Relaxed surfaces of Ga2SiSe5 (C2221)

Miller indices refer to the conventional cell with roughly a = 27.3 Å, b = 5.4 Å, c = 5.4 Å. A slab's termination, or an adsorbate's site, needn't be the most stable one. Unless it was free, the lattice is the bulk crystal's, which may come from another functional.

A (100) slab (4 Ga, 10 Se and 2 Si atoms), relaxed in r2SCAN+rVV10:
16
Lattice="5.2859 0 0 0 5.3045 0 0 0 25.0977" pbc="T T F"
Se 1.403 1.394 6.967
Se 3.883 3.91 6.967
Ga 0 0 8.335
Si 2.643 2.652 8.363
Se 3.816 1.276 9.865
Se 1.47 4.029 9.865
Ga 0 2.652 11.327
Se 1.487 1.326 12.549
Se 3.799 3.978 12.549
Ga 0 0 13.771
Se 3.816 1.377 15.232
Se 1.47 3.928 15.232
Si 2.643 0 16.735
Ga 0 2.652 16.763
Se 1.403 1.258 18.131
Se 3.883 4.046 18.131
